Relaxed structures: amorphous SiO2/HfO2 with an oxide layer of 75% Nb and 25% V

Each slab has the added oxide between SiO2 below and HfO2 above. Learned potentials melted, quenched and relaxed it. DFT then relaxed only its middle, for up to 12 steps.

A slab (Hf24Nb6O116Si24V2), relaxed in r2SCAN:
172
Lattice="10.5 0 0 0 10.5 0 0 0 30" pbc="T T F"
O 1.498 8.148 5.299
O 4.139 8.991 5.429
O 9.318 9.075 5.401
O 3.448 6.298 5.719
O 6.758 9.815 5.669
Si 2.994 7.885 5.902
Si 0.307 8.926 6.09
O 0.81 10.486 6.194
Si 8.231 9.89 6.327
Si 5.265 9.789 6.355
O 5.073 0.924 6.529
O 8.931 0.849 6.719
O 4.364 3.748 6.76
O 0.397 2.699 6.971
Si 3.603 5.219 6.98
Si 0.012 1.104 7.082
Si 4.455 2.186 7.367
O 2.082 4.79 7.41
O 2.825 8.132 7.51
O 10.45 8.149 7.509
O 2.952 1.601 7.565
O 5.263 8.869 7.733
O 8.076 9.159 7.76
Si 1.056 3.74 8.08
O 4.382 6.175 8.088
O 8.307 6.559 8.18
Si 9.045 8.014 8.338
Si 4.171 7.804 8.368
O 0.596 0.721 8.58
O 5.297 2.321 8.766
Si 2.056 1.378 8.898
O 6.665 4.502 8.881
O 10.365 4.466 8.887
O 1.765 2.936 9.295
Si 7.553 5.778 9.426
Si 5.967 3.295 9.822
O 4.335 8.101 9.94
O 9.258 8.407 9.894
O 3.028 0.911 10.085
O 6.522 6.715 10.251
O 8.826 0.519 10.447
O 6.8 9.29 10.429
Si 10.055 4.518 10.499
O 8.661 5.341 10.529
O 7.189 2.576 10.553
Si 5.775 8.063 10.735
Si 8.393 9.472 10.772
O 4.639 3.274 10.855
O 9.725 3.005 11.093
Si 3.808 1.867 11.204
Si 8.491 1.925 11.203
O 0.75 5.319 11.314
O 4.902 0.83 11.779
O 2.608 2.101 12.308
O 5.385 8.124 12.295
O 8.639 9.146 12.335
O 8.149 1.418 12.743
Si 1.299 5.86 12.777
O 7.243 4.055 12.881
O 1.659 7.447 13.046
O 2.666 5.061 13.199
O 2.576 10.008 13.232
Hf 4.735 10.112 13.262
O 10.456 0.185 13.469
Nb 1.36 1.35 13.572
O 0.034 5.518 13.735
Nb 8.443 10.399 13.821
O 0.306 2.893 13.873
Si 2.34 8.573 14.025
O 6.583 9.579 14.039
O 5.219 5.503 14.08
V 7.049 4.641 14.325
Hf 5.891 7.516 14.336
O 3.928 8.308 14.368
Si 3.699 4.932 14.465
O 7.621 6.433 14.47
O 4.683 0.926 14.691
Si 10.363 4.223 14.698
O 3.828 3.39 14.929
O 8.806 4.199 15.176
O 2.165 1.401 15.257
O 8.713 8.774 15.366
O 1.526 8.876 15.409
O 8.707 0.656 15.54
Si 3.716 1.898 15.509
O 6.54 3.443 15.458
O 3.17 5.801 15.699
O 0.754 4.467 15.974
O 5.84 7.433 16.279
Hf 8.594 6.992 16.356
Si 8.541 9.851 16.657
O 6.894 10.293 16.806
O 0.025 7.035 16.896
O 4.048 1.565 17.08
Nb 7.819 3.576 17.059
O 7.601 5.445 17.096
Hf 1.92 5.377 17.249
Nb 1.134 8.686 17.291
O 9.472 2.801 17.461
O 2.606 7.498 17.547
O 9.973 9.963 17.517
O 2.295 3.379 17.642
O 6.515 2.333 17.78
O 8.121 8.4 17.773
Nb 5.722 0.66 17.94
Hf 4.71 7.221 17.908
O 3.87 5.406 18.349
O 1.905 10.069 18.349
O 4.96 9.191 18.356
Nb 2.814 2.106 18.845
O 0.446 5.133 18.862
O 8.011 4.025 19.036
O 7.248 0.145 19.227
Hf 9.991 3.318 19.329
O 6.417 6.875 19.312
O 4.317 0.81 19.406
O 0.594 8.127 19.489
O 0.988 1.767 19.555
Hf 7.575 8.572 19.749
O 3.482 3.269 19.993
O 3.889 7.419 19.997
Hf 0.517 10.153 19.999
Hf 4.069 9.395 20.232
Hf 3.899 5.383 20.37
Hf 7.485 5.438 20.366
O 8.777 7.061 20.393
O 9.045 1.921 20.497
Hf 0.291 6.324 20.486
O 6.397 2.099 20.679
V 7.592 1.075 20.751
O 9.106 9.731 20.814
O 9.44 4.662 20.944
O 2.035 5.222 20.944
O 5.727 4.735 20.973
O 5.934 9.374 20.966
O 2.2 9.799 20.974
O 0.488 0.603 22.596
O 3.973 0.596 22.591
O 7.492 0.597 22.596
O 3.989 5.848 22.594
O 0.489 5.852 22.591
O 7.471 5.851 22.596
O 0.483 3.329 22.794
O 3.982 3.319 22.777
O 7.477 3.325 22.784
O 0.488 8.575 22.783
O 3.986 8.571 22.785
O 7.489 8.575 22.793
Hf 2.236 4.442 23.075
Hf 5.728 4.444 23.079
Hf 9.23 4.44 23.076
Hf 2.236 9.693 23.077
Hf 5.735 9.686 23.075
Hf 9.239 9.694 23.082
Hf 0.484 1.856 24.18
Hf 3.98 1.855 24.172
Hf 7.48 1.858 24.174
Hf 0.487 7.108 24.174
Hf 3.985 7.105 24.178
Hf 7.484 7.104 24.18
O 5.73 0.564 24.538
O 2.237 5.815 24.546
O 9.233 5.815 24.542
O 2.231 0.564 24.552
O 9.238 0.566 24.554
O 2.237 3.007 24.603
O 5.727 3.005 24.603
O 9.226 3.006 24.602
O 5.73 5.813 24.557
O 2.235 8.257 24.604
O 5.734 8.255 24.605
O 9.24 8.255 24.606

A slab (Hf24Nb6O116Si24V2), relaxed in r2SCAN:
172
Lattice="10.5 0 0 0 10.5 0 0 0 30" pbc="T T F"
O 9.98 6.447 5.213
O 8.835 9.25 5.234
O 8.344 1.584 5.641
O 1.002 4.284 5.559
Si 9.176 7.733 5.852
O 4.013 0.08 6.015
O 3.7 4.014 5.977
O 8.813 4.104 5.955
O 7.734 7.048 6.044
O 5.351 8.254 6.008
O 2.123 1.965 6.08
Si 10.143 5.045 6.054
Si 8.335 0.041 6.163
O 6.27 3.27 6.225
Si 2.203 3.553 6.385
O 1.362 9.98 6.439
Si 7.845 2.907 6.476
O 6.756 10.362 6.502
O 5.545 5.747 6.595
Si 5.262 9.753 6.631
Si 2.582 0.539 6.667
Si 6.294 7.138 6.725
Si 5.084 4.227 6.793
O 10.095 8.07 7.148
O 9.394 0.018 7.418
Si 0.196 9.522 7.504
O 10.331 5.324 7.656
O 1.98 3.914 7.973
O 7.871 2.614 8.091
O 4.989 9.603 8.218
O 2.798 0.661 8.267
O 6.611 7.559 8.272
O 4.756 4.007 8.363
Si 0.583 4.335 8.703
O 10.26 2.956 8.875
O 0.914 9.46 8.953
Si 6.097 8.829 9.1
O 7.333 9.828 9.214
Si 8.834 2.504 9.417
Si 2.103 10.413 9.561
Si 4.69 3.8 9.95
O 9.093 1.027 10.031
O 0.921 5.059 10.098
O 2.982 9.257 10.256
O 5.33 2.356 10.402
O 5.424 8.461 10.509
Si 8.146 10.3 10.514
O 8.447 3.55 10.611
O 3.201 3.818 10.551
O 5.396 5.133 10.569
O 1.807 0.998 10.744
Si 1.907 4.479 11.244
O 8.777 8.972 11.162
Si 4.168 9.079 11.299
O 7.071 0.583 11.444
Si 5.652 1.29 11.588
O 4.563 0.07 11.842
O 6.925 6.921 11.903
O 1.144 3.259 11.99
Si 6.013 5.625 11.97
O 9.252 5.774 12.012
Si 8.521 4.306 12.056
Si 1.616 1.706 12.213
O 2.328 5.724 12.199
O 6.945 4.442 12.521
O 3.702 8.045 12.456
Nb 8.645 7.577 12.617
O 0.459 0.886 12.996
O 5.66 2.027 13.023
O 2.963 1.874 13.146
O 4.816 5.752 13.121
Si 3.383 6.582 13.062
O 8.958 3.354 13.289
O 7.211 8.903 13.299
O 9.887 8.937 13.434
Si 9.942 10.472 13.891
O 8.489 0.759 14.012
Nb 4.387 1.225 14.367
O 8.545 6.871 14.388
Nb 7.762 2.432 14.56
O 2.893 6.678 14.604
O 2.842 10.351 14.649
O 5.332 10.125 14.695
V 6.515 8.886 14.787
O 5.71 7.423 15.064
O 6.128 2.061 15.322
O 0.047 0.022 15.418
O 7.304 4.594 15.396
O 0.351 5.493 15.387
O 3.999 4.218 15.501
Hf 5.509 5.459 15.501
Nb 1.761 0.597 15.938
V 1.718 6.346 15.925
O 8.933 2.553 16.01
Hf 8.915 5.688 15.989
O 7.673 9.228 16.026
O 3.711 1.648 16.105
O 1.337 2.472 16.238
O 1.225 7.722 16.522
Hf 2.942 3.361 16.901
O 2.255 5.341 17.391
O 5.473 5.906 17.365
O 8.625 7.113 17.404
O 1.988 10.417 17.63
O 8.423 0.533 17.816
O 9.2 4.578 17.761
Nb 8.949 2.33 17.899
Nb 8.141 9.073 17.907
O 3.236 2.608 18.791
O 7.444 2.779 18.834
O 6.695 8.383 18.783
O 0.081 2.147 18.924
O 3.589 7.614 19.019
O 9.545 9.072 19.122
Hf 5.495 6.665 19.229
O 0.351 6.781 19.221
Hf 8.914 6.051 19.279
Hf 2.338 0.741 19.407
Hf 2.238 6.101 19.355
O 4.115 5.164 19.815
O 6.987 5.418 19.847
O 4.024 10.484 19.931
O 1.697 4.483 20.422
O 9.276 4.515 20.482
O 1.593 9.756 20.492
Hf 3.622 3.443 20.636
Hf 0.146 8.299 20.627
Hf 0.153 3.126 20.718
Hf 7.333 3.507 20.691
Hf 3.6 8.73 20.731
O 5.455 2.713 21.026
O 1.983 2.025 21.098
O 9.026 7.208 21.086
O 1.995 7.303 21.129
O 5.194 7.512 21.1
O 8.855 2.161 21.191
O 0.15 3.341 22.792
O 3.648 3.339 22.796
O 7.153 3.344 22.798
O 0.155 8.59 22.805
O 3.664 8.593 22.803
O 7.159 8.595 22.808
O 0.155 0.816 22.987
O 3.655 0.817 22.993
O 7.155 0.82 22.999
O 0.155 6.069 22.991
O 3.655 6.07 22.99
O 7.154 6.071 22.998
Hf 1.904 1.935 23.277
Hf 5.404 1.935 23.284
Hf 8.906 1.935 23.28
Hf 1.905 7.186 23.285
Hf 5.406 7.187 23.29
Hf 8.906 7.189 23.291
Hf 0.152 4.599 24.375
Hf 3.651 4.6 24.377
Hf 7.153 4.6 24.382
Hf 0.157 9.853 24.383
Hf 3.656 9.851 24.385
Hf 7.156 9.853 24.389
O 1.901 3.31 24.746
O 8.904 3.311 24.749
O 1.903 0.503 24.808
O 5.403 0.503 24.813
O 8.91 0.504 24.81
O 5.402 3.31 24.751
O 1.903 5.749 24.806
O 5.4 5.749 24.813
O 8.905 5.75 24.81
O 1.908 8.561 24.754
O 5.407 8.563 24.759
O 8.907 8.562 24.762

A slab (Hf24Nb6O116Si24V2), relaxed in r2SCAN:
172
Lattice="10.5 0 0 0 10.5 0 0 0 30" pbc="T T F"
O 6.786 10.088 5.325
O 9.535 0.22 5.53
O 4.285 0.281 5.518
O 1.712 0.873 5.454
O 4.627 8.132 5.585
O 4.343 5.45 5.832
O 7.779 2.079 5.885
O 3.583 2.873 5.877
O 2.183 6.984 5.9
Si 5.308 9.598 5.936
Si 8.001 0.454 6.063
Si 3.167 1.306 6.086
O 9.868 6.897 6.209
Si 0.483 0.132 6.265
Si 3.774 6.914 6.296
O 8.024 4.979 6.476
O 0.832 9.074 6.538
Si 4.42 4.039 6.66
Si 0.841 7.464 6.688
Si 7.532 3.424 6.808
O 5.934 3.531 6.867
Si 8.569 6.41 7.099
O 7.524 7.674 7.341
O 5.565 9.463 7.533
O 7.997 10.326 7.592
O 0.487 0.898 7.712
O 3.092 1.121 7.691
O 3.866 6.94 7.941
Si 7.041 9.083 8.094
O 8.294 2.97 8.16
O 3.903 4.361 8.174
O 1.005 6.893 8.212
O 9.058 6.115 8.609
Si 1.804 0.98 8.657
Si 3.947 5.738 9.047
Si 10.424 6.532 9.358
O 1.96 10.134 9.53
O 6.877 8.498 9.62
O 1.6 2.225 9.677
Si 8.125 2.627 9.711
O 5.433 6.11 9.72
O 9.267 1.529 10.019
O 6.715 1.89 10.167
O 0.46 5.289 10.249
O 2.966 5.743 10.312
O 10.232 7.85 10.264
Si 6.405 7.167 10.509
O 8.396 3.916 10.634
Si 2.508 9.996 11.049
O 7.692 6.354 11.081
O 3.912 9.255 11.064
Si 1.757 5.196 11.228
Si 1.681 2.21 11.303
Si 9.47 1.084 11.552
Si 10.401 8.687 11.631
O 9.485 9.994 11.586
O 2.7 1.001 11.662
Si 6.566 1.27 11.671
O 2.096 3.698 11.75
Si 8.177 5.002 11.817
O 6.174 10.238 11.799
O 5.723 7.706 11.891
O 1.433 9.132 11.868
O 0.291 1.833 12.072
Si 5.053 9.134 12.207
O 8.105 1.535 12.35
O 1.472 6.089 12.553
O 5.716 2.121 12.704
O 9.528 5.256 12.685
O 7.155 4.368 12.891
O 9.95 7.811 12.887
Si 0.033 6.366 13.294
O 4.408 9.307 13.688
Nb 7.079 2.786 13.991
O 3.493 1.588 14.446
O 7.244 0.849 14.845
O 8.735 3.123 14.844
O 0.17 6.436 14.889
O 1.536 10.249 14.997
Hf 3.583 10.239 15.246
O 5.936 3.296 15.28
O 1.016 3.479 15.458
Nb 2.774 2.868 15.597
O 3.938 4.077 16.277
O 5.216 0.117 16.387
V 6.904 0.409 16.442
Hf 9.831 3.074 16.451
O 10.396 1.129 16.556
V 0.909 10.19 16.582
O 0.043 8.737 16.67
O 1.955 5.814 16.84
Nb 0.331 6.642 16.779
O 7.734 9.484 16.835
O 2.699 1.604 16.942
O 2.707 9.344 16.949
O 6.98 5.14 16.983
O 7.372 2.126 17.116
Nb 5.783 3.785 17.16
O 9.762 5.181 17.169
O 4.688 2.552 18.495
O 4.741 4.965 18.474
O 1.383 0.169 18.564
O 9.627 3.108 18.551
O 6.688 7.317 18.644
O 9.239 7.295 18.59
O 1.336 7.391 18.566
O 6.659 0.248 18.704
O 2.061 3.61 18.727
O 3.843 7.439 18.716
Hf 2.777 5.609 18.774
O 3.837 0.104 18.926
O 9.161 0.203 18.866
Hf 7.825 5.681 18.851
Hf 7.877 9.017 18.911
Nb 2.796 1.837 18.987
O 6.991 3.734 18.97
Nb 2.698 8.987 18.999
Hf 7.915 1.88 19.176
Hf 0.058 0.187 20.244
Hf 0.215 3.666 20.181
Hf 5.324 3.792 20.229
O 1.23 5.474 20.193
Hf 0.024 7.193 20.199
Hf 5.315 7.219 20.206
Hf 5.362 0.241 20.277
O 1.309 1.881 20.358
O 1.301 8.975 20.407
O 9.236 5.396 20.491
O 6.514 5.583 20.481
O 6.453 8.989 20.465
O 6.462 1.944 20.63
O 3.857 2.024 20.692
O 3.892 5.471 20.687
O 3.9 8.935 20.68
O 9.211 8.896 20.652
O 9.279 1.983 20.756
O 5.076 0.209 22.344
O 10.325 0.207 22.342
O 5.076 3.712 22.345
O 10.327 3.708 22.341
O 5.077 7.211 22.344
O 10.326 7.207 22.342
O 2.548 0.21 22.54
O 7.797 0.208 22.538
O 2.548 3.708 22.541
O 7.799 3.707 22.539
O 2.548 7.21 22.539
O 7.797 7.208 22.537
Hf 3.66 1.959 22.828
Hf 8.91 1.958 22.824
Hf 3.661 5.461 22.828
Hf 8.911 5.458 22.824
Hf 3.662 8.96 22.827
Hf 8.91 8.959 22.825
Hf 1.075 0.207 23.929
Hf 6.325 0.207 23.929
Hf 1.073 3.707 23.928
Hf 6.325 3.708 23.929
Hf 1.073 7.207 23.927
Hf 6.324 7.207 23.928
O 5.027 1.961 24.302
O 10.276 1.961 24.299
O 2.218 5.458 24.35
O 5.027 5.465 24.304
O 7.469 5.457 24.35
O 10.277 5.46 24.3
O 5.027 8.961 24.303
O 7.47 8.957 24.348
O 10.277 8.959 24.3
O 2.219 1.957 24.352
O 7.469 1.958 24.351
O 2.219 8.958 24.352

A slab (Hf24Nb6O116Si24V2), relaxed in r2SCAN:
172
Lattice="10.5 0 0 0 10.5 0 0 0 30" pbc="T T F"
O 7.659 10.104 5.349
O 9.969 1.146 5.446
O 10.209 9.089 5.358
O 5.078 9.391 5.423
O 5.818 1.536 5.463
O 4.571 6.675 5.54
O 2.568 8.235 5.559
O 1.618 2.688 5.709
Si 6.171 0 5.925
O 4.926 4.071 5.91
Si 9.177 10.267 5.879
O 2.42 5.132 5.95
Si 4.148 8.184 6.013
O 7.561 3.459 6.098
Si 1.2 8.951 6.073
O 1.77 10.483 6.085
Si 0.911 1.338 6.215
Si 6.017 2.934 6.303
Si 4.015 5.354 6.328
Si 1.333 4.062 6.543
O 10.188 4.301 6.55
Si 8.727 3.839 7.187
O 0.701 8.116 7.377
O 9.097 10.41 7.519
O 6.209 0.022 7.555
O 4.386 8.223 7.636
O 0.667 1.459 7.815
O 5.759 2.565 7.873
O 4.184 5.686 7.937
O 8.077 5.046 8.049
O 1.819 3.884 8.065
O 8.884 2.545 8.161
Si 9.695 1.157 8.405
Si 5.887 1.155 8.664
Si 4.749 7.035 8.696
O 6.361 6.863 8.906
Si 0.97 7.788 8.912
O 1.572 6.28 8.982
Si 7.65 6.027 9.188
O 4.499 0.774 9.365
Si 1.474 4.734 9.444
O 9.979 7.806 9.547
O 7.056 1.257 9.737
O 1.96 8.71 9.764
O 9.576 0.829 9.976
O 0.004 4.543 10.137
O 4.184 7.379 10.136
O 8.376 6.157 10.543
O 2.539 4.273 10.562
Si 8.292 1.518 10.744
Si 4.016 0.746 10.914
O 8.636 3.074 10.929
Si 3.084 8.321 10.914
Si 9.475 7.362 11.033
O 2.737 1.69 11.057
O 3.655 9.75 11.343
Si 9.929 3.838 11.562
O 8.632 8.581 11.617
Si 2.288 3.098 11.677
O 5.197 1.333 11.844
O 0.712 2.926 11.975
O 0.1 6.758 11.961
O 6.229 9.467 12.143
O 7.863 0.963 12.179
O 2.58 7.525 12.195
Si 6.352 0.513 12.628
O 6.991 6.939 12.685
Si 7.403 8.501 12.7
O 9.413 4.469 12.946
O 3.105 3.484 12.99
O 5.398 4.902 13.323
Nb 1.192 7.267 13.596
O 0.065 8.583 13.934
Si 4.092 4.215 14.023
O 7.806 9.05 14.146
O 6.17 0.776 14.181
Nb 6.626 6.012 14.332
O 5.328 7.62 14.481
O 3.25 5.497 14.685
O 0.572 5.875 14.657
O 8.454 6.524 14.88
O 2.567 8.183 14.937
Hf 9.426 4.655 14.967
O 7.376 4.271 15.068
O 4.601 3.221 15.165
Nb 4.059 6.966 15.604
Hf 9.159 8.45 15.587
V 6.941 0.273 15.712
O 9.942 2.805 15.651
O 8.773 -0.001 15.95
O 1.016 0.391 15.957
O 5.574 5.755 16.055
O 6.091 9.617 16.376
Hf 5.952 3.595 16.531
O 6.626 1.704 16.601
O 0.409 8.472 16.619
Nb 2.072 9.366 16.604
Nb 10.155 1.357 16.772
O 3.32 0.207 17.166
O 3.464 7.742 17.25
O 8.239 7.839 17.178
O 9.143 4.761 17.261
O 4.561 4.059 17.825
O 8.779 0.917 18.274
O 0.522 1.895 18.299
O 1.837 9.353 18.591
O 7.167 3.254 18.718
O 1.857 5.838 18.919
O 7.092 5.963 18.939
Nb 8.574 4.598 18.95
Hf 8.132 7.83 19.065
O 7.083 9.58 19.118
Hf 3.157 0.504 19.168
O 2.69 2.523 19.191
Hf 3.359 4.401 19.278
Hf 2.833 7.698 19.289
O 4.302 6.356 19.739
O 9.448 6.386 19.736
O 9.525 9.186 19.745
V 8.757 0.203 19.777
O 4.996 1.058 19.929
O 4.091 9.177 19.905
O 10.07 3.986 20.011
Hf 0.944 2.367 20.396
Hf 6.239 2.589 20.454
O 4.85 4.011 20.615
Hf 0.668 5.817 20.579
Hf 5.975 5.838 20.615
Hf 5.851 9.709 20.592
O 9.805 1.175 20.664
O 2.08 0.774 20.93
O 6.838 7.739 20.935
O 7.298 0.777 21.003
O 1.942 4.21 21.025
O 7.38 4.289 21.039
O 1.83 7.475 20.987
O 0.772 2.468 22.672
O 6.023 2.47 22.676
O 0.777 5.971 22.675
O 6.026 5.969 22.675
O 0.775 9.473 22.675
O 6.026 9.472 22.677
O 3.301 2.47 22.874
O 8.551 2.469 22.872
O 3.304 5.968 22.873
O 8.554 5.969 22.87
O 3.304 9.47 22.873
O 8.552 9.47 22.879
Hf 2.19 0.718 23.158
Hf 7.44 0.719 23.162
Hf 2.19 4.219 23.159
Hf 7.439 4.219 23.159
Hf 2.192 7.719 23.159
Hf 7.441 7.719 23.161
Hf 4.775 2.469 24.264
Hf 10.027 2.468 24.26
Hf 4.778 5.968 24.262
Hf 10.026 5.968 24.26
Hf 4.777 9.469 24.262
Hf 10.03 9.468 24.263
O 0.825 0.72 24.632
O 6.074 0.721 24.634
O 0.822 4.219 24.63
O 6.073 4.218 24.632
O 0.824 7.721 24.631
O 6.074 7.717 24.633
O 3.632 0.72 24.685
O 8.884 0.721 24.687
O 3.631 4.22 24.688
O 8.882 4.219 24.683
O 3.634 7.72 24.684
O 8.883 7.716 24.687

A slab (Hf24Nb6O116Si24V2), relaxed in r2SCAN:
172
Lattice="10.5 0 0 0 10.5 0 0 0 30" pbc="T T F"
O 7.376 3.233 5.036
O 6.539 0.26 5.444
Si 7.037 1.801 5.822
O 9.09 5.178 5.937
O 6.461 5.6 5.99
Si 7.638 4.477 6.077
O 8.537 1.467 6.349
O 10.352 9.984 6.406
O 4.227 7.091 6.45
O 6.605 8.215 6.509
O 0.634 2.072 6.63
O 5.668 2.308 6.561
O 10.481 7.232 6.665
Si 6.073 9.755 6.661
Si 5.798 6.813 6.82
O 4.453 9.65 6.798
Si 9.944 0.983 6.936
O 2.06 8.692 6.931
O 3.15 3.108 7.027
O 0.946 4.693 7.038
Si 10.15 5.696 7.062
Si 0.469 8.68 7.182
Si 3.575 8.362 7.268
Si 1.544 3.213 7.367
O 7.687 3.846 7.575
Si 4.573 2.698 7.687
O 6.627 10.364 8.077
O 5.784 6.479 8.427
O 9.738 0.863 8.536
O 4.537 1.378 8.643
O 5.279 3.87 8.602
O 9.519 5.755 8.555
O 0.088 8.867 8.764
O 3.736 7.984 8.857
O 1.504 2.949 8.955
Si 6.876 3.673 8.96
Si 5.978 0.838 9.209
O 6.975 2.1 9.409
Si 0.022 10.373 9.544
Si 4.707 6.839 9.617
O 1.497 0.544 9.891
O 7.619 4.654 10.006
Si 8.878 5.7 10.021
Si 1.838 2.125 10.282
O 4.195 5.453 10.397
O 8.347 7.151 10.548
O 5.746 10.423 10.519
O 3.322 2.729 10.636
O 5.305 7.792 10.785
O 9.593 0.012 10.856
O 10.073 5.246 11.015
Si 4.185 3.984 11.239
Si 5.046 9.269 11.39
O 5.677 3.388 11.534
O 0.906 2.461 11.583
O 3.514 9.663 11.69
Si 8.599 0.252 12.124
O 7.398 1.363 12.096
Si 8.364 7.633 12.112
O 8.114 9.222 12.345
Si 0.12 5.824 12.437
O 1.733 6.05 12.413
Si 6.62 2.7 12.706
O 3.501 4.213 12.7
O 9.826 7.236 12.701
O 1.537 0.088 12.925
O 7.142 6.84 12.858
O 5.614 9.159 12.93
V 0.628 1.538 13.088
Si 2.88 9.735 13.196
O 9.514 0.859 13.337
O 7.587 3.756 13.398
Si 2.918 5.527 13.405
O 10.243 4.79 13.589
O 4.254 6.428 13.781
O 2.54 8.307 13.789
O 5.537 2.199 13.862
Nb 5.893 7.698 14.054
O 3.794 0.088 14.259
O 1.104 2.318 14.378
Hf 8.879 4.305 14.886
O 2.261 5.496 14.931
V 5.026 1.049 15.066
O 7.223 8.249 15.097
O 8.551 2.331 15.497
Nb 3.001 7.407 15.523
O 6.474 0.323 15.582
O 4.652 8.174 15.621
O 8.25 5.889 15.801
O 1.644 8.438 16.143
O 10.442 4.246 16.286
O 4.355 1.695 16.441
O 8.87 9.668 16.508
Nb 8.095 1.046 16.647
Hf 8.138 7.601 16.814
Nb 1.543 4.756 16.919
O 2.938 6.304 17.211
Hf 0.344 9.56 17.168
O 2.014 0.19 17.37
O 2.473 3.282 17.37
O 9.892 1.256 17.573
O 6.372 7.25 17.551
O 10.126 7.555 17.576
O 6.955 2.022 17.723
Hf 3.121 1.502 18.208
O 1.045 5.356 18.682
O 4.735 0.153 19.032
O 4.838 5.314 19.141
O 0.179 9.825 19.113
O 8.095 5.388 19.191
O 8.232 7.9 19.173
O 8.068 0.334 19.336
Hf 2.959 6.302 19.335
Hf 6.281 6.816 19.429
Nb 10.134 1.337 19.471
Hf 6.253 1.459 19.536
O 1.402 1.754 19.494
Hf 10.01 6.785 19.528
O 4.348 2.546 19.666
O 4.27 7.797 19.656
O 1.489 7.585 19.913
O 9.235 2.895 20.079
O 6.647 3.054 20.7
Nb 8.206 4.353 20.732
Hf 8.162 9.321 20.697
Hf 4.685 9.468 20.698
Hf 4.782 4.148 20.759
O 6.415 8.287 20.851
Hf 1.037 9.285 20.858
O 3.106 5.327 21.1
O 9.824 8.137 21.086
O 6.309 0.254 21.221
O 9.959 0.284 21.227
O 6.455 5.481 21.22
O 9.725 5.457 21.183
O 2.846 10.199 21.156
O 1.15 4.238 22.887
O 4.644 4.238 22.886
O 8.146 4.243 22.881
O 1.144 9.489 22.884
O 4.652 9.49 22.882
O 8.143 9.491 22.884
O 1.145 1.514 23.084
O 4.649 1.514 23.077
O 8.147 1.519 23.068
O 1.149 6.763 23.079
O 4.647 6.766 23.075
O 8.146 6.766 23.077
Hf 2.896 0.401 23.367
Hf 6.399 0.398 23.366
Hf 9.894 0.401 23.368
Hf 2.897 5.649 23.371
Hf 6.396 5.65 23.366
Hf 9.896 5.652 23.367
Hf 1.146 2.987 24.471
Hf 4.648 2.983 24.468
Hf 8.146 2.985 24.463
Hf 1.147 8.235 24.467
Hf 4.648 8.235 24.466
Hf 8.146 8.236 24.468
O 2.896 4.277 24.845
O 6.395 4.276 24.837
O 9.895 4.279 24.838
O 2.897 9.528 24.836
O 6.396 9.527 24.842
O 9.891 9.528 24.839
O 2.898 1.836 24.894
O 6.401 1.834 24.891
O 9.892 1.837 24.894
O 2.898 7.087 24.895
O 6.395 7.085 24.894
O 9.896 7.087 24.893
